Relaxed structures: PtSSe on PdSe2

In the stack, the two sheets are strained by up to about 3% to share a cell.

The stack (Pd10Pt15S15Se35), relaxed in r2SCAN+rVV10:
75
Lattice="12.8605 0 0 0.4332 12.9879 0 0 0 21.397" pbc="T T F"
Se 6.205 0.913 7.028
Se 11.202 1.631 7.026
Se 1.136 3.524 6.977
Se 6.152 4.227 7.008
Se 8.955 6.108 7.003
Se 1.088 6.84 7.021
Se 3.888 8.696 7.027
Se 8.913 9.431 6.995
Se 11.695 11.297 7.04
Se 3.848 12.029 6.994
Pd 12.858 0 7.78
Pd 3.904 1.298 7.77
Pd 7.797 2.599 7.786
Pd 11.705 3.891 7.773
Pd 2.733 5.198 7.769
Pd 6.652 6.482 7.759
Pd 10.548 7.794 7.78
Pd 1.595 9.091 7.788
Pd 5.487 10.384 7.762
Pd 9.392 11.683 7.787
Se 9.45 0.961 8.527
Se 1.59 1.711 8.461
Se 4.394 3.567 8.5
Se 9.399 4.305 8.507
Se 12.203 6.152 8.514
Se 4.348 6.878 8.507
Se 7.156 8.743 8.471
Se 12.154 9.48 8.523
Se 2.114 11.363 8.51
Se 7.078 12.07 8.498
Se 11.202 0.748 11.809
Se 1.792 1.608 11.839
Se 5.251 2.469 11.815
Se 8.696 3.338 11.809
Se 12.162 4.209 11.79
Se 2.753 5.08 11.789
Se 6.217 5.947 11.787
Se 9.673 6.822 11.784
Se 0.271 7.694 11.794
Se 3.727 8.56 11.793
Se 7.183 9.43 11.823
Se 10.638 10.285 11.805
Se 1.23 11.144 11.822
Se 4.703 12.016 11.804
Se 8.168 12.884 11.822
Pt 0.309 0.165 13.193
Pt 3.774 1.031 13.192
Pt 7.23 1.9 13.19
Pt 10.688 2.764 13.168
Pt 1.283 3.634 13.172
Pt 4.741 4.496 13.158
Pt 8.2 5.364 13.157
Pt 11.657 6.229 13.153
Pt 2.254 7.098 13.156
Pt 5.71 7.96 13.163
Pt 9.17 8.829 13.171
Pt 12.624 9.692 13.177
Pt 3.227 10.559 13.171
Pt 6.685 11.432 13.183
Pt 10.149 12.293 13.18
S 5.756 0.453 14.428
S 9.219 1.321 14.416
S 12.668 2.188 14.412
S 3.27 3.055 14.409
S 6.722 3.925 14.402
S 10.184 4.782 14.393
S 0.778 5.653 14.394
S 4.235 6.508 14.391
S 7.694 7.371 14.398
S 11.151 8.233 14.402
S 1.753 9.106 14.401
S 5.208 9.971 14.403
S 8.672 10.843 14.412
S 12.125 11.702 14.419
S 2.73 12.567 14.425
